Relaxed structures from a DFT study of these cases:
- an O vacancy near the interface of amorphous HfO2 on amorphous InGaZnO4
- an O vacancy with Mg in place of Hf beside it near the interface of amorphous HfO2 on amorphous InGaZnO4

They can include metastable forms and reference structures, such as a clean host or a free molecule. Learned potentials proposed many of the starting structures, and made any amorphous part.

A periodic cell (Ga20Hf39In20MgO159Zn20, charge -2), relaxed in r2SCAN:
259
Lattice="11 0 0 0 11 0 0 0 26.3517" pbc="T T T"
O 7.869 1.062 0.049
O 6.06 8.399 0.104
In 1.731 9.318 0.239
O 4.387 5.717 0.44
O 5.185 0.087 0.451
Ga 0.873 4.351 0.72
O 3.444 8.269 0.671
In 9.522 2.178 0.894
O 10.379 5.613 0.901
Zn 5.248 2.031 0.994
O 0.202 7.979 1.116
O 7.618 9.797 1.528
Zn 6.975 7.496 1.6
O 7.178 5.423 1.704
In 4.85 9.573 1.816
O 0.741 10.308 1.836
In 1.877 1.054 1.911
In 9.688 9.581 1.859
O 0.76 2.86 1.989
O 1.847 5.381 1.978
Zn 7.277 0.614 2.078
O 3.662 2.155 2.182
Ga 8.99 5.522 2.247
In 3.649 6.599 2.233
O 6.642 2.435 2.338
O 8.784 7.469 2.298
Ga 0.645 6.775 2.461
O 9.273 0.849 2.63
O 9.225 3.667 2.649
O 5.369 7.762 2.791
O 3.199 10.454 2.808
Zn 2.952 3.77 2.901
Zn 6.203 4.208 2.957
O 1.975 7.841 3.108
O 5.84 10.874 3.384
O 4.496 4.875 3.457
O 10.456 5.94 3.64
Ga 1.61 9.628 3.565
Zn 4.222 0.94 3.712
In 0.099 3.853 3.804
Zn 8.156 2.463 3.882
O 10.33 9.301 3.913
O 1.219 0.633 4.085
O 7.655 6.013 4.531
In 9.125 7.615 4.529
In 10.189 0.38 4.603
O 1.99 4.016 4.575
In 5.789 7.234 4.786
Ga 6.828 10.412 4.842
O 3.668 6.834 4.894
O 6.737 3.318 4.989
O 7.305 8.69 4.956
O 8.155 0.718 5.207
O 10.177 2.633 5.188
O 3.725 1.74 5.377
O 2.092 9.457 5.397
In 3.629 4.837 5.567
Ga 7.242 4.835 5.896
In 2.024 0.608 6.096
Zn 5.398 2.179 6.085
Ga 2.99 8.017 6.086
O 5.941 0.106 6.306
O 5.619 5.637 6.311
O 9.903 7.502 6.474
O 10.966 10.708 6.478
O 4.756 8.468 6.665
Zn 0.383 8.764 6.808
Ga 10.627 3.039 6.95
Ga 7.732 0.994 7.094
O 1.809 7.392 7.318
O 0.064 4.761 7.386
O 8.322 4.891 7.379
Ga 4.869 10.135 7.465
O 1.008 1.913 7.565
O 3.269 4.519 7.574
Ga 9.748 6.088 7.608
O 6.474 2.279 7.665
O 3.119 10.666 7.697
O 9.195 2.153 7.766
Zn 5.487 6.964 7.762
O 8.443 10.556 7.983
Zn 1.71 5.606 8.137
In 10.386 0.319 8.424
O 7.129 7.324 8.665
O 0.601 9.457 8.81
In 7.781 3.476 8.935
O 5.741 10.421 9.019
Zn 2.011 2.222 9.157
Ga 4.139 4.529 9.308
O 4.455 6.452 9.293
O 10.234 6.612 9.337
In 7.543 9.227 9.287
Ga 2.359 9.97 9.285
Zn 5.496 1.375 9.49
O 3.928 2.651 9.503
O 6.036 4.481 9.976
O 3.623 8.888 10.046
O 2.338 5.392 10.091
Ga 10.879 8.264 10.077
O 2.14 0.458 10.262
O 10.18 0.891 10.348
O 7.184 1.927 10.256
O 9.293 9.079 10.538
In 6.288 6.596 10.554
Ga 3.092 7.125 10.612
O 8.811 3.968 10.693
O 1.377 2.725 10.933
Ga 9.557 5.627 10.855
O 1.351 7.91 11.131
O 6.457 8.797 11.121
Ga 4.875 9.835 11.17
O 4.994 0.657 11.314
In 8.488 0.878 11.442
O 8.134 6.558 11.502
Zn 0.659 0.721 11.611
In 3.377 1.889 11.569
Zn 6.839 3.468 11.654
Ga 1.559 4.388 11.679
O 0.004 5.392 11.902
O 4.517 6.748 11.929
O 3.444 3.973 12.046
In 8.473 8.46 12.435
O 0.398 10.021 12.636
Ga 4.424 5.192 12.903
O 4.221 9.415 12.851
O 7.697 2.148 12.97
O 8.177 10.564 12.998
Ga 0.929 8.307 13.073
O 10.589 1.614 13.233
In 9.46 3.516 13.246
O 6.095 4.438 13.161
O 2.554 1.042 13.294
O 10.185 7.65 13.53
Zn 5.483 8.211 13.549
O 1.211 3.942 13.586
O 1.966 6.743 13.555
Mg 0.237 5.755 13.92
Zn 10.156 10.698 13.89
O 7.253 7.875 13.991
Zn 3.139 10.327 14.113
Hf 1.318 2.174 14.393
Hf 7.365 0.951 14.643
O 4.314 5.497 14.758
O 1.828 8.855 14.84
O 5.664 2.292 15.116
Zn 8.587 7.088 15.115
Hf 5.884 4.305 15.256
Hf 2.953 7.027 15.304
O 4.678 8.166 15.388
O 8.9 10.861 15.443
O 0.616 0.315 15.551
O 8.41 2.387 15.71
O 6.016 10.813 15.706
O 2.808 2.567 15.819
O 7.506 5.335 15.765
O 10.178 6.009 15.797
O 0.043 2.804 15.963
O 3.301 10.756 16.034
O 1.828 5.507 16.117
Hf 9.29 4.238 16.289
Hf 4.468 1.299 16.476
Hf 9.981 1.121 16.562
Hf 5.883 9.012 16.722
Hf 1.348 9.768 16.68
O 7.676 8.085 16.767
O 10.799 8.255 17.112
O 2.42 7.858 17.203
O 5.518 4.3 17.291
Hf 1.816 3.46 17.404
Hf 0.644 6.433 17.462
O 10.923 4.399 17.663
O 5.221 7.39 17.915
O 10.472 10.606 17.873
O 5.822 1.455 18.013
O 8.388 4.553 18.032
Hf 6.748 6.013 18.124
O 3.482 2.346 18.222
Hf 9.085 8.777 18.158
O 9.368 2.001 18.308
O 2.284 10.315 18.352
O 5.126 9.887 18.488
O 7.95 10.398 18.561
O 1.054 2.12 18.708
O 2.162 5.149 18.677
Hf 3.553 8.518 18.997
Hf 5.23 3.22 19.094
O 8.147 7.173 19.135
Hf 9.906 3.788 19.342
O 10.62 6.125 19.347
Hf 9.655 0.455 19.647
Hf 2.532 0.908 19.636
Hf 6.287 0.247 19.707
O 5.885 5.246 19.706
O 1.662 7.798 19.712
O 9.984 8.893 20.008
O 6.837 2.48 20.133
O 4.533 1.269 20.341
Hf 1.401 5.784 20.412
O 0.501 0.188 20.602
O 8.684 4.783 20.58
O 4.267 7.577 20.634
O 2.992 9.921 20.613
O 9.69 2.218 20.785
O 4.193 3.822 20.782
O 0.44 4.059 20.814
O 8.091 0.181 20.918
Hf 9.269 6.729 20.895
Hf 0.819 9.14 21.042
O 2.271 1.994 21.401
O 5.971 9.923 21.428
Hf 4.68 5.71 21.585
Hf 7.521 3.533 21.691
O 0.162 7.057 21.786
O 7.882 7.841 21.836
Hf 0.387 2.241 21.886
O 2.569 5.957 22.025
Hf 4.179 9.227 22.237
Hf 4.126 2.329 22.301
O 6.527 5.205 22.28
Hf 7.888 9.79 22.382
O 2.081 8.71 22.622
O 10.049 9.573 22.576
O 4.03 0.222 22.832
O 6.159 2.412 22.857
O 8.975 5.708 22.891
O 5.089 7.386 23.085
O 8.693 2.933 23.24
O 4.156 4.285 23.209
O 0.611 0.812 23.461
O 0.394 3.392 23.543
Hf 1.523 6.985 23.468
Hf 7.251 6.735 23.555
O 8.505 0.145 24.005
O 7.258 8.775 24.111
O 3.254 2.12 24.288
Hf 9.682 4.434 24.34
Hf 10.383 10.428 24.374
O 3.962 9.266 24.512
O 6.112 0.316 24.555
Hf 7.305 2.003 24.562
O 0.096 6.027 24.624
O 2.948 6.342 24.716
Hf 4.115 0.244 24.859
O 5.891 5.837 24.879
O 0.601 8.638 24.887
Hf 1.195 2.068 25.013
Hf 4.001 4.353 25.176
O 8.467 6.358 25.29
Hf 4.58 7.418 25.318
O 8.232 3.612 25.607
O 5.565 3.066 25.719
Hf 7.255 10.037 25.788
O 10.777 0.824 25.922
O 10.735 3.36 25.935
Hf 10.139 7.281 25.875
O 9.289 9.267 25.904
O 2.259 3.691 26.01
O 2.372 0.387 26.106
Zn 6.849 4.84 26.252

A periodic cell (Ga20Hf39In20MgO159Zn20, charge -2), relaxed in r2SCAN:
259
Lattice="11 0 0 0 11 0 0 0 26.3517" pbc="T T T"
O 7.895 1.065 0.028
O 6.066 8.393 0.087
In 1.725 9.312 0.252
O 5.177 0.082 0.441
O 4.372 5.705 0.414
Ga 0.851 4.337 0.716
O 3.447 8.265 0.652
In 9.557 2.151 0.923
O 10.346 5.583 0.856
Zn 5.234 2.028 1
O 0.219 7.948 1.116
O 7.612 9.808 1.514
Zn 6.961 7.492 1.603
O 7.173 5.43 1.679
In 4.839 9.579 1.823
O 0.729 10.298 1.83
In 1.866 1.048 1.93
In 9.681 9.568 1.872
O 0.705 2.828 1.959
O 1.826 5.367 1.976
Zn 7.276 0.62 2.087
O 3.647 2.161 2.184
Ga 8.986 5.524 2.229
In 3.643 6.587 2.208
O 6.637 2.441 2.318
O 8.782 7.479 2.268
Ga 0.662 6.781 2.493
O 9.266 0.832 2.637
O 9.216 3.669 2.636
O 5.346 7.764 2.783
O 3.185 10.45 2.814
Zn 2.979 3.776 2.941
Zn 6.203 4.214 2.947
O 2.001 7.842 3.119
O 4.506 4.922 3.442
O 5.831 10.876 3.382
O 10.441 5.948 3.628
Ga 1.601 9.623 3.592
Zn 4.209 0.936 3.722
In 0.092 3.85 3.798
Zn 8.165 2.471 3.885
O 10.339 9.288 3.924
O 1.202 0.62 4.084
O 7.626 6.017 4.482
In 9.104 7.615 4.53
In 10.176 0.371 4.619
O 1.981 4.005 4.588
In 5.74 7.214 4.778
Ga 6.813 10.401 4.843
O 6.743 3.309 4.985
O 3.624 6.8 4.993
O 7.273 8.674 4.968
O 8.146 0.705 5.215
O 10.155 2.647 5.193
O 3.699 1.738 5.383
O 2.063 9.454 5.44
In 3.629 4.784 5.623
Ga 7.245 4.849 5.855
Zn 5.388 2.209 6.05
In 1.993 0.641 6.105
Ga 2.962 8.017 6.154
O 5.948 0.108 6.321
O 5.621 5.617 6.342
O 9.889 7.552 6.489
O 10.949 10.755 6.524
O 4.728 8.486 6.719
Zn 0.357 8.827 6.821
Ga 10.582 3.102 6.948
Ga 7.72 1 7.086
O 8.332 4.921 7.335
O 0.06 4.811 7.418
O 1.786 7.494 7.454
Ga 4.861 10.162 7.474
O 0.95 1.958 7.621
Ga 9.739 6.133 7.612
O 6.414 2.255 7.688
O 3.207 4.527 7.672
O 3.133 10.771 7.737
O 9.157 2.19 7.771
Zn 5.515 6.978 7.754
O 8.453 10.63 8.08
Zn 1.686 5.676 8.174
In 10.381 0.446 8.483
O 7.175 7.281 8.676
In 7.684 3.542 8.856
O 0.586 9.6 8.915
Zn 2.041 2.386 9.106
O 5.724 10.407 9.059
Ga 4.161 4.576 9.327
O 4.468 6.509 9.315
In 7.554 9.196 9.255
Ga 2.372 10.071 9.282
Zn 5.495 1.398 9.441
O 10.288 6.696 9.352
O 3.915 2.684 9.582
O 6.036 4.495 10.003
Ga 10.896 8.347 10.114
O 3.571 8.962 10.112
O 2.369 5.473 10.207
O 2.097 0.55 10.319
O 7.181 2.01 10.263
O 9.09 4.013 10.318
O 10.089 0.987 10.524
In 6.297 6.592 10.559
Ga 3.121 7.19 10.642
O 9.271 9.098 10.594
Ga 9.591 5.713 10.801
O 1.29 2.952 10.853
O 6.484 8.777 11.126
Ga 4.925 9.851 11.15
O 1.32 7.856 11.197
O 5.065 0.682 11.322
In 8.165 0.579 11.365
O 8.132 6.475 11.529
In 3.389 1.861 11.576
In 10.311 2.889 11.599
Zn 0.722 0.321 11.665
Zn 6.751 3.273 11.747
Ga 1.712 4.537 11.775
O 10.838 5.08 11.992
O 4.548 6.755 11.97
O 3.488 3.921 12.117
In 8.495 8.367 12.473
O 0.232 9.816 12.678
O 4.29 9.426 12.844
O 7.742 2.02 12.929
Ga 4.482 5.183 12.911
O 10.725 1.529 13.145
O 6.109 4.369 13.149
Ga 0.906 8.152 13.117
O 8.143 10.44 13.061
O 2.524 0.947 13.24
O 1.978 6.571 13.518
O 10.182 7.437 13.534
Zn 5.505 8.176 13.542
O 1.238 3.861 13.587
Zn 10.085 10.694 13.885
Mg 0.26 5.604 13.98
O 7.261 7.798 14.027
Zn 3.188 10.262 14.114
Hf 1.346 2.106 14.413
Hf 7.381 0.943 14.621
O 4.374 5.463 14.769
O 1.843 8.744 14.785
O 5.668 2.241 15.119
Zn 8.613 6.951 15.095
Hf 5.939 4.236 15.246
Hf 2.978 6.952 15.297
O 4.681 8.126 15.389
O 0.612 0.242 15.499
O 7.691 5.103 15.462
O 8.889 10.816 15.452
O 8.431 2.327 15.708
O 10.219 5.828 15.739
O 6.01 10.767 15.701
O 2.84 2.496 15.812
O 0.051 2.747 15.937
O 3.275 10.698 16.011
O 1.855 5.432 16.102
Hf 9.281 4.109 16.338
Hf 4.496 1.216 16.482
Hf 10 1.056 16.553
Hf 5.914 8.963 16.708
Hf 1.357 9.701 16.662
O 7.664 7.919 16.797
O 10.782 8.164 17.06
O 2.413 7.799 17.172
O 5.644 4.344 17.29
Hf 1.847 3.402 17.407
Hf 0.647 6.353 17.441
O 10.951 4.325 17.691
O 10.506 10.543 17.839
O 5.203 7.386 17.938
O 5.862 1.45 17.995
O 8.387 4.589 18.01
O 3.528 2.334 18.21
Hf 6.738 6.042 18.221
Hf 9.097 8.717 18.154
O 9.394 1.976 18.282
O 2.288 10.261 18.325
O 5.127 9.887 18.438
O 7.955 10.337 18.498
O 1.097 2.024 18.651
O 2.175 5.119 18.664
Hf 3.559 8.493 18.992
Hf 5.261 3.203 19.094
O 8.149 7.177 19.201
O 10.621 6.11 19.332
Hf 9.912 3.755 19.364
Hf 9.699 0.399 19.63
Hf 2.564 0.859 19.633
Hf 6.31 0.219 19.683
O 1.676 7.777 19.7
O 5.87 5.261 19.757
O 10.008 8.928 19.974
O 6.863 2.483 20.125
O 4.567 1.244 20.316
Hf 1.41 5.771 20.399
O 0.541 0.158 20.584
O 8.675 4.754 20.562
O 4.268 7.566 20.634
O 3.015 9.908 20.593
O 9.74 2.163 20.757
O 4.221 3.793 20.779
O 0.449 4.034 20.784
O 8.113 0.145 20.862
Hf 9.282 6.685 20.929
Hf 0.832 9.121 21.039
O 2.291 1.975 21.368
O 5.99 9.908 21.402
Hf 4.671 5.7 21.614
Hf 7.508 3.535 21.715
O 0.173 7.045 21.769
O 7.914 7.829 21.843
Hf 0.413 2.21 21.889
O 2.563 5.937 22.015
Hf 4.197 9.216 22.238
Hf 4.137 2.311 22.302
O 6.526 5.198 22.298
Hf 7.906 9.78 22.372
O 2.098 8.696 22.605
O 10.07 9.564 22.55
O 4.048 0.212 22.818
O 6.164 2.399 22.849
O 8.979 5.677 22.862
O 5.095 7.376 23.073
O 8.712 2.907 23.215
O 4.153 4.271 23.203
O 0.629 0.79 23.445
O 0.411 3.376 23.523
Hf 1.526 6.979 23.476
Hf 7.258 6.734 23.564
O 8.519 0.132 23.977
O 7.251 8.78 24.09
O 3.256 2.105 24.273
Hf 9.69 4.418 24.335
Hf 10.39 10.408 24.372
O 3.979 9.258 24.488
O 6.12 0.314 24.553
Hf 7.323 1.992 24.564
O 0.095 6.015 24.604
O 2.953 6.334 24.694
Hf 4.12 0.233 24.861
O 5.895 5.841 24.875
O 0.611 8.619 24.878
Hf 1.2 2.046 25.011
Hf 3.989 4.342 25.177
O 8.476 6.372 25.25
Hf 4.586 7.413 25.318
O 8.209 3.633 25.554
O 5.554 3.061 25.713
Hf 7.26 10.032 25.786
O 10.786 0.793 25.899
O 10.723 3.329 25.909
Hf 10.145 7.268 25.876
O 9.292 9.252 25.886
O 2.243 3.684 25.996
O 2.375 0.379 26.093
Zn 6.821 4.815 26.252

A periodic cell (Ga20Hf39In20MgO159Zn20, charge -1, net moment 1 μB), relaxed in r2SCAN:
259
Lattice="11 0 0 0 11 0 0 0 26.3517" pbc="T T T"
O 7.896 1.062 0.036
O 6.077 8.407 0.084
In 1.731 9.343 0.233
O 4.379 5.735 0.445
O 5.192 0.099 0.459
Ga 0.874 4.366 0.723
O 3.444 8.291 0.675
In 9.534 2.186 0.904
O 10.381 5.629 0.89
Zn 5.247 2.043 1.002
O 0.205 7.999 1.113
O 7.625 9.804 1.523
Zn 6.982 7.514 1.595
O 7.183 5.438 1.701
In 4.844 9.591 1.825
O 0.744 10.324 1.837
In 1.882 1.066 1.929
In 9.693 9.597 1.86
O 0.76 2.87 1.991
O 1.846 5.397 1.98
Zn 7.279 0.621 2.069
O 3.667 2.165 2.193
Ga 8.996 5.534 2.238
In 3.646 6.617 2.24
O 6.655 2.446 2.332
O 8.791 7.483 2.296
Ga 0.644 6.792 2.46
O 9.273 0.857 2.634
O 9.229 3.68 2.648
O 5.372 7.776 2.783
O 3.197 10.464 2.828
Zn 2.95 3.787 2.888
Zn 6.209 4.219 2.945
O 1.973 7.854 3.115
O 4.503 4.883 3.45
O 5.843 10.889 3.382
O 10.457 5.952 3.636
Ga 1.601 9.637 3.575
Zn 4.224 0.949 3.724
In 0.098 3.866 3.808
Zn 8.157 2.472 3.88
O 10.34 9.312 3.915
O 1.216 0.643 4.096
O 7.658 6.021 4.533
In 9.129 7.625 4.524
In 10.187 0.39 4.608
O 1.992 4.024 4.568
In 5.794 7.239 4.775
Ga 6.833 10.419 4.834
O 3.672 6.84 4.89
O 6.74 3.319 4.996
O 7.308 8.697 4.956
O 8.157 0.723 5.213
O 10.171 2.645 5.19
O 3.72 1.748 5.388
O 2.074 9.459 5.415
In 3.64 4.835 5.546
Ga 7.245 4.842 5.894
In 2.017 0.625 6.105
Zn 5.4 2.19 6.081
Ga 2.989 8.018 6.085
O 5.944 0.116 6.298
O 5.618 5.638 6.305
O 9.907 7.518 6.474
O 10.959 10.724 6.489
O 4.752 8.485 6.657
Zn 0.391 8.779 6.801
Ga 10.61 3.047 6.952
Ga 7.716 0.995 7.095
O 1.813 7.394 7.328
O 0.062 4.767 7.384
O 8.321 4.897 7.383
Ga 4.869 10.15 7.452
O 0.99 1.923 7.585
O 3.265 4.477 7.55
Ga 9.75 6.095 7.591
O 6.453 2.273 7.682
Zn 5.494 6.979 7.739
O 3.124 10.695 7.707
O 9.176 2.165 7.776
O 8.435 10.571 8.005
Zn 1.721 5.595 8.105
In 10.379 0.34 8.43
O 7.117 7.316 8.677
O 0.61 9.481 8.823
In 7.76 3.48 8.932
O 5.732 10.431 9.012
Zn 1.977 2.263 9.179
Ga 4.163 4.537 9.245
O 4.406 6.461 9.226
O 10.227 6.627 9.329
In 7.522 9.223 9.275
Ga 2.373 10.001 9.287
Zn 5.449 1.366 9.5
O 3.901 2.681 9.571
O 6.039 4.506 9.932
O 2.321 5.36 10.087
Ga 10.877 8.288 10.069
O 3.592 8.907 10.102
O 2.111 0.481 10.273
O 7.124 1.963 10.283
O 10.122 0.88 10.369
O 9.276 9.064 10.541
In 6.239 6.61 10.556
Ga 3.069 7.109 10.571
O 8.87 3.952 10.684
Ga 9.525 5.669 10.807
O 1.295 2.741 10.943
O 1.318 7.834 11.123
O 6.458 8.796 11.116
Ga 4.87 9.805 11.229
O 4.952 0.638 11.331
In 8.386 0.801 11.399
O 8.096 6.526 11.509
Zn 0.627 0.627 11.599
In 3.335 1.894 11.595
Ga 1.542 4.41 11.643
Zn 6.806 3.441 11.67
O 4.462 6.701 11.839
O 10.907 5.297 11.947
O 3.281 3.942 12.253
In 8.49 8.422 12.43
O 0.355 9.94 12.617
In 9.755 3.397 12.817
Ga 4.342 5.233 12.909
O 4.287 9.393 12.938
O 7.817 2.192 12.957
O 8.089 10.545 12.984
O 5.98 4.386 13.097
Ga 0.945 8.245 13.058
O 10.626 1.5 13.208
O 2.542 1 13.306
O 2.029 6.707 13.537
O 10.212 7.583 13.528
O 0.944 3.846 13.635
Zn 5.598 8.408 13.814
Zn 10.123 10.624 13.88
Mg 0.34 5.743 14.031
O 7.334 7.883 14.03
Zn 3.155 10.317 14.145
Hf 1.315 2.082 14.457
Hf 7.355 0.942 14.607
O 4.383 5.574 14.76
O 1.856 8.832 14.824
O 5.648 2.28 15.1
Zn 8.619 6.992 15.113
Hf 5.912 4.286 15.199
Hf 3.022 7.074 15.326
O 7.681 5.101 15.396
O 8.855 10.808 15.404
O 0.563 0.27 15.54
O 4.734 8.224 15.567
O 8.403 2.325 15.711
O 5.994 10.813 15.71
O 2.8 2.572 15.82
O 10.207 5.909 15.764
O 0.022 2.743 16.002
O 1.835 5.542 16.055
O 3.22 10.796 16.055
Hf 9.286 4.154 16.286
Hf 9.918 1.077 16.55
Hf 4.483 1.27 16.483
Hf 1.338 9.729 16.675
O 7.661 7.769 16.83
Hf 6.024 9.092 16.935
O 10.771 8.212 17.07
O 2.41 7.852 17.216
O 5.632 4.411 17.271
Hf 1.81 3.409 17.439
Hf 0.638 6.396 17.42
O 10.938 4.369 17.692
O 10.327 10.562 17.852
O 5.876 1.516 17.992
O 8.386 4.609 17.979
O 5.254 7.509 18.079
O 3.514 2.356 18.223
Hf 6.753 6.083 18.2
Hf 9.059 8.693 18.17
O 9.357 1.971 18.317
O 7.547 10.046 18.262
O 2.161 10.287 18.385
O 4.932 10.039 18.474
O 1.062 2.044 18.707
O 2.168 5.14 18.65
Hf 3.535 8.536 19.021
Hf 5.265 3.263 19.089
Hf 9.888 3.757 19.342
O 10.619 6.167 19.342
O 8.159 7.175 19.259
Hf 6.277 0.262 19.644
Hf 9.841 0.432 19.678
Hf 2.583 0.876 19.658
O 1.677 7.802 19.741
O 5.868 5.293 19.753
O 10.015 9.048 19.956
O 6.851 2.522 20.146
O 4.571 1.276 20.339
Hf 1.405 5.796 20.385
O 8.676 4.756 20.562
O 3.01 9.94 20.626
O 8.138 0.067 20.669
O 0.606 0.208 20.659
O 4.261 7.612 20.683
O 9.754 2.18 20.797
O 4.226 3.829 20.784
O 0.425 4.075 20.783
Hf 9.284 6.668 20.952
Hf 0.843 9.141 21.065
O 2.309 2.034 21.379
O 6.003 9.963 21.428
Hf 4.672 5.732 21.604
Hf 7.495 3.576 21.729
O 0.166 7.082 21.786
Hf 0.436 2.277 21.905
O 7.936 7.855 21.858
O 2.555 5.945 22.014
Hf 4.146 2.345 22.308
O 6.524 5.246 22.301
Hf 4.206 9.241 22.257
Hf 7.911 9.809 22.327
O 10.088 9.619 22.538
O 2.112 8.708 22.63
O 4.044 0.242 22.837
O 6.17 2.424 22.871
O 8.969 5.691 22.883
O 5.109 7.413 23.11
O 8.702 2.956 23.239
O 4.165 4.3 23.212
O 0.639 0.84 23.467
Hf 1.535 6.984 23.469
O 0.416 3.426 23.552
Hf 7.251 6.771 23.577
O 8.519 0.186 23.937
O 7.282 8.823 24.076
O 3.268 2.142 24.294
Hf 9.693 4.443 24.355
Hf 10.386 10.457 24.36
O 3.973 9.287 24.522
O 6.123 0.337 24.567
Hf 7.329 2.009 24.568
O 0.095 6.045 24.617
O 2.956 6.346 24.709
Hf 4.126 0.264 24.868
O 5.896 5.853 24.894
O 0.605 8.659 24.878
Hf 1.211 2.078 25.029
Hf 4.006 4.364 25.181
O 8.476 6.388 25.277
Hf 4.577 7.429 25.335
O 8.242 3.624 25.614
O 5.572 3.085 25.733
Hf 7.258 10.044 25.78
O 10.784 0.829 25.915
O 10.742 3.365 25.939
Hf 10.148 7.309 25.868
O 9.292 9.292 25.882
O 2.266 3.706 26.02
O 2.381 0.413 26.114
Zn 6.84 4.833 26.259
